Relaxed point defects in Al2ZnS3Se (Pnma)

Each is one defect in a periodic cell, named by the atoms that it adds and removes. Nearby atoms may have rearranged, and its site needn't be the most stable one. Unless it was free, the lattice is the bulk crystal's, which may come from another functional.

P in place of one S atom (Al16PS23Se8Zn8, charge +1), relaxed in r2SCAN+rVV10:
56
Lattice="6.3291 -7.4378 0 -6.3291 -7.4378 0 0 0 -12.889" pbc="T T T"
P 4.865 -7.136 -12.119
Al -5.367 -7.312 -11.986
Al 1.062 -7.462 -11.791
S -1.3 -3.57 -11.832
Al 0.971 -3.513 -11.812
Al 1.085 -10.942 -11.698
S -1.214 -7.499 -11.709
S -1.2 -10.876 -11.575
Zn -2.023 -5.531 -10.879
Se -4.387 -9.089 -10.841
S -4.442 -5.502 -10.826
S 1.822 -5.451 -10.79
Se 2.195 -9.172 -10.733
Zn 4.24 -5.388 -10.687
S -1.303 -5.577 -8.571
Se -1.037 -1.828 -8.596
S -1.273 -13.008 -8.483
Zn 1.162 -13.016 -8.497
Se -1.02 -9.301 -8.518
Zn 1.113 -5.549 -8.475
S 1.913 -11.027 -7.66
S -4.396 -7.533 -7.616
S 1.925 -7.505 -7.59
Al -2.144 -3.615 -7.612
S 1.94 -3.599 -7.605
Al -2.114 -11.052 -7.486
Al -2.127 -7.534 -7.535
Al 4.194 -7.536 -7.522
Al 2.136 -11.281 -5.419
Al -4.195 -7.342 -5.367
S -1.912 -3.922 -5.38
Al 2.138 -3.853 -5.367
S -1.921 -7.365 -5.273
Al 2.137 -7.352 -5.34
S 4.417 -7.383 -5.256
S -1.92 -11.318 -5.237
Zn -1.09 -1.965 -4.598
Zn -1.11 -9.335 -4.458
Se 1.027 -13.01 -4.354
S 1.306 -9.335 -4.377
S 1.312 -1.89 -4.4
Se 1.117 -5.595 -4.242
S 4.444 -9.546 -2.283
Se -2.138 -5.717 -2.161
Zn -4.227 -9.423 -2.111
S -1.832 -9.429 -2.085
Zn 1.986 -9.373 -2.068
Al 5.502 -7.815 -1.368
S -4.996 -7.395 -1.369
S 1.223 -7.415 -1.178
Se 4.206 -5.846 -1.204
S 1.261 -3.875 -1.152
S 1.275 -11.312 -1.072
Al -1.044 -7.43 -1.073
Al -1.015 -3.985 -1.15
Al -0.95 -11.197 -0.89

P in place of one S atom (Al16PS23Se8Zn8, charge +3), relaxed in r2SCAN+rVV10:
56
Lattice="6.3291 -7.4378 0 -6.3291 -7.4378 0 0 0 -12.889" pbc="T T T"
Al 0.893 -7.634 -11.879
Al 0.966 -3.642 -11.855
Al 1.077 -11.145 -11.818
S -1.359 -7.635 -11.777
Zn 3.888 -5.82 -11.768
S -1.292 -3.538 -11.779
S -1.2 -11.259 -11.577
Al -5.246 -7.583 -11.404
Zn -1.927 -5.593 -10.962
Se 2.143 -9.299 -10.879
S 1.723 -5.648 -10.913
S -4.305 -5.576 -10.79
Se -4.132 -9.475 -10.732
P 5.2 -7.263 -10.282
S -1.012 -13.19 -8.715
Se -0.931 -9.178 -8.589
S -1.197 -5.493 -8.641
Zn 1.247 -5.547 -8.554
Se -0.904 -1.591 -8.644
Zn 1.368 -12.994 -8.476
Al -2.157 -3.581 -7.776
S 1.945 -10.931 -7.741
S -4.233 -7.523 -7.598
S 2.078 -7.446 -7.589
S 1.741 -3.526 -7.572
Al -2.399 -10.534 -7.519
Al -1.969 -7.391 -7.502
Al 4.311 -7.326 -7.351
Al 2.2 -11.183 -5.481
S -1.824 -3.707 -5.541
S -1.958 -11.196 -5.429
Al -4.098 -7.27 -5.338
Al 2.141 -7.278 -5.306
Al 2.084 -3.8 -5.312
S -1.825 -7.258 -5.236
S 4.444 -7.239 -5.124
Zn -1.047 -1.841 -4.497
Se 1.068 -12.922 -4.435
Zn -1.102 -9.285 -4.447
S 1.314 -9.287 -4.436
S 1.337 -1.781 -4.318
Se 1.066 -5.547 -4.229
S 4.371 -9.437 -2.209
S -1.955 -9.41 -2.114
Zn 1.88 -9.393 -2.108
Se -2.282 -5.641 -2.12
Zn -4.351 -9.34 -1.987
Al 5.309 -7.542 -1.483
Se 3.893 -5.744 -1.441
S 1.149 -11.366 -1.201
S 1.093 -7.442 -1.24
S 1.167 -3.883 -1.205
Al -1.167 -7.408 -1.137
Al -1.099 -3.922 -1.131
Al -1.072 -11.225 -0.95
S -5.274 -7.475 -0.844

P in place of one S atom (Al16PS23Se8Zn8, atomic moments summing to 0.5 μB), loosely relaxed in r2SCAN+rVV10:
56
Lattice="6.3291 -7.4378 0 -6.3291 -7.4378 0 0 0 -12.889" pbc="T T T"
Al 1.102 -11.085 -11.83
Al -5.315 -7.622 -11.761
Al 1.077 -7.517 -11.83
Al 1.044 -3.623 -11.828
S -1.168 -11.102 -11.696
S -1.188 -7.57 -11.706
P 4.999 -7.584 -11.668
S -1.231 -3.643 -11.743
Zn -2.016 -5.614 -10.853
Se -4.103 -9.353 -10.823
Se 2.23 -9.279 -10.837
S -4.43 -5.605 -10.816
S 1.847 -5.561 -10.809
Zn 4.284 -5.604 -10.799
Se -1.001 -1.82 -8.588
S -1.26 -12.974 -8.477
Zn 1.162 -13 -8.501
Se -0.991 -9.28 -8.532
S -1.275 -5.568 -8.534
Zn 1.147 -5.546 -8.496
S 1.953 -11.025 -7.655
S -4.374 -7.524 -7.623
S 1.959 -7.511 -7.64
Al -2.109 -3.596 -7.574
S 1.946 -3.593 -7.606
Al -2.109 -11.027 -7.503
Al -2.105 -7.526 -7.519
Al 4.229 -7.504 -7.535
Al 2.131 -11.245 -5.401
Al -4.207 -7.321 -5.368
Al 2.125 -7.329 -5.382
Al 2.121 -3.81 -5.355
S -1.94 -11.253 -5.253
S -1.938 -7.326 -5.265
S 4.399 -7.339 -5.28
S -1.922 -3.814 -5.325
Se 1.022 -12.99 -4.365
Zn -1.156 -9.29 -4.386
S 1.277 -9.292 -4.397
Se 1.016 -5.578 -4.356
Zn -1.118 -1.866 -4.434
S 1.297 -1.844 -4.358
S 4.424 -9.372 -2.152
S -1.884 -9.323 -2.06
Zn 2.009 -9.311 -2.081
Se -2.165 -5.63 -2.095
Se 4.184 -5.6 -2.095
Zn -4.327 -9.282 -2.014
S 1.24 -11.273 -1.193
S 1.234 -7.344 -1.197
S 1.218 -3.836 -1.192
Al -1.031 -11.292 -1.067
Al -1.039 -7.37 -1.074
Al 5.212 -7.436 -1.101
S -5.159 -7.34 -1.141
Al -1.051 -3.861 -1.109

P in place of one S atom (Al16PS23Se8Zn8, charge +2, atomic moments summing to 0.6 μB), relaxed in r2SCAN+rVV10:
56
Lattice="6.3291 -7.4378 0 -6.3291 -7.4378 0 0 0 -12.889" pbc="T T T"
P 4.795 -7.171 -12.124
Al -5.404 -7.34 -11.944
S -1.344 -3.574 -11.865
Al 1.052 -7.431 -11.799
Al 0.935 -3.536 -11.805
Al 1.086 -10.98 -11.712
S -1.227 -7.514 -11.726
S -1.2 -10.881 -11.6
Zn -2.038 -5.545 -10.901
S -4.463 -5.526 -10.81
S 1.808 -5.448 -10.775
Se -4.494 -9.118 -10.711
Zn 4.233 -5.385 -10.708
Se 2.064 -9.169 -10.592
Se -1.206 -1.793 -8.802
Se -1.124 -9.27 -8.649
S -1.311 -5.56 -8.596
S -1.287 -12.981 -8.5
Zn 1.151 -13.006 -8.471
Zn 1.109 -5.53 -8.45
S 1.891 -11.006 -7.651
S -4.419 -7.528 -7.59
S 1.907 -7.492 -7.571
Al -2.159 -3.613 -7.644
S 1.906 -3.565 -7.593
Al -2.137 -11.031 -7.511
Al -2.141 -7.499 -7.543
Al 4.18 -7.49 -7.538
Al 2.169 -11.269 -5.411
S -1.87 -3.891 -5.426
Al 2.162 -3.835 -5.355
S -1.889 -11.292 -5.278
S -1.883 -7.352 -5.296
S 4.46 -7.374 -5.292
Al -4.164 -7.326 -5.342
Al 2.171 -7.335 -5.321
Zn -1.052 -1.949 -4.595
Zn -1.07 -9.323 -4.47
S 1.343 -9.323 -4.378
S 1.344 -1.874 -4.375
Se 1.064 -12.992 -4.327
Se 1.156 -5.578 -4.216
S 4.47 -9.547 -2.302
Se -2.12 -5.737 -2.19
Zn -4.195 -9.428 -2.101
S -1.804 -9.442 -2.107
Zn 2.017 -9.372 -2.083
Al 5.521 -7.819 -1.372
S -4.974 -7.414 -1.304
S 1.249 -7.425 -1.166
Se 4.21 -5.863 -1.218
Al -1.004 -3.998 -1.181
S 1.308 -11.311 -1.07
Al -1.024 -7.443 -1.093
S 1.276 -3.874 -1.132
Al -0.927 -11.212 -0.914

P in place of one S atom (Al32PS47Se16Zn16, charge -1), relaxed in r2SCAN+rVV10:
112
Lattice="12.6582 7.4378 0 12.6582 -7.4378 0 0 7.4378 -12.889" pbc="T T T"
Al 7.39 3.818 -11.802
Al 13.715 3.788 -11.798
Al 20.05 3.818 -11.815
Al 7.392 7.339 -11.815
Al 13.709 7.342 -11.822
Al 20.048 7.339 -11.803
Al 1.057 7.368 -11.797
Al 13.708 11.251 -11.821
S 5.12 3.828 -11.698
S 11.414 3.845 -11.731
S 17.805 3.807 -11.699
S 5.147 7.35 -11.699
S 11.435 7.336 -11.719
S 17.779 7.329 -11.698
S 24.072 7.311 -11.73
S 11.435 11.258 -11.719
Zn 10.683 1.859 -10.857
Zn 10.644 9.297 -10.85
S 8.228 1.859 -10.809
P 14.552 1.86 -10.811
Zn 16.856 1.86 -10.848
Se 2.155 5.551 -10.826
Se 8.498 5.58 -10.797
Se 14.815 5.605 -10.827
Se 21.155 5.577 -10.796
S 8.23 9.297 -10.808
S 14.549 9.297 -10.819
Zn 16.972 9.297 -10.85
Zn 13.857 1.86 -8.615
Se 11.662 -1.855 -8.532
Zn 7.481 1.86 -8.491
S 11.369 1.86 -8.515
S 17.73 1.86 -8.495
Zn 20.123 1.86 -8.485
Se 5.326 5.588 -8.515
Se 11.663 5.574 -8.532
Se 17.984 5.569 -8.515
S 11.393 9.298 -8.523
Zn 13.82 9.297 -8.494
S 17.708 9.297 -8.516
S 8.273 -0.107 -7.623
S 14.604 -0.085 -7.579
S 1.946 3.826 -7.622
S 8.272 3.827 -7.623
S 14.605 3.805 -7.579
S 20.943 3.822 -7.622
S 8.286 7.337 -7.622
S 14.604 7.332 -7.621
Al 10.548 -0.087 -7.531
Al 16.863 -0.085 -7.509
Al 4.214 3.827 -7.521
Al 10.547 3.806 -7.531
Al 16.863 3.804 -7.508
Al 23.211 3.824 -7.525
Al 10.554 7.334 -7.526
Al 16.872 7.33 -7.52
Al 8.445 0.1 -5.373
Al 14.777 0.108 -5.352
Al 2.112 3.619 -5.37
Al 8.444 3.621 -5.373
Al 14.778 3.612 -5.352
Al 21.104 3.621 -5.372
Al 8.447 7.537 -5.372
Al 14.769 7.538 -5.369
S 10.712 0.105 -5.273
S 4.381 3.616 -5.267
S 10.712 3.614 -5.273
S 23.374 3.617 -5.271
S 10.717 7.54 -5.272
S 17.039 7.541 -5.266
S 17.05 0.11 -5.248
S 17.051 3.609 -5.247
S 7.604 -1.858 -4.369
Zn 11.511 -1.856 -4.401
S 13.931 -1.861 -4.372
Zn 17.83 -1.857 -4.393
Se 7.332 1.86 -4.365
Se 20 1.86 -4.36
S 7.603 5.579 -4.369
Zn 11.511 5.575 -4.401
S 13.931 5.58 -4.372
Zn 17.83 5.577 -4.393
Se 13.662 9.298 -4.359
Se 13.681 1.86 -4.317
S 10.764 -1.853 -2.083
S 17.096 -1.858 -2.064
Se 4.181 1.86 -2.073
Se 10.491 1.859 -2.092
Se 16.829 1.86 -2.068
Se 23.16 1.859 -2.098
S 10.765 5.571 -2.083
S 17.096 5.576 -2.064
Zn 8.345 -1.856 -2.04
Zn 14.661 -1.858 -2.043
Zn 8.345 5.575 -2.04
Zn 14.661 5.576 -2.043
S 13.861 -3.805 -1.196
S 1.203 0.085 -1.195
S 7.555 0.108 -1.183
S 13.87 0.115 -1.188
S 20.207 0.1 -1.17
S 7.555 3.61 -1.183
S 13.871 3.604 -1.187
S 20.207 3.618 -1.169
Al 11.607 -3.817 -1.076
Al 11.604 0.103 -1.081
Al 17.937 0.096 -1.06
Al 24.266 0.097 -1.076
Al 5.281 3.619 -1.05
Al 11.605 3.615 -1.08
Al 17.938 3.623 -1.06
Al 5.28 0.1 -1.05
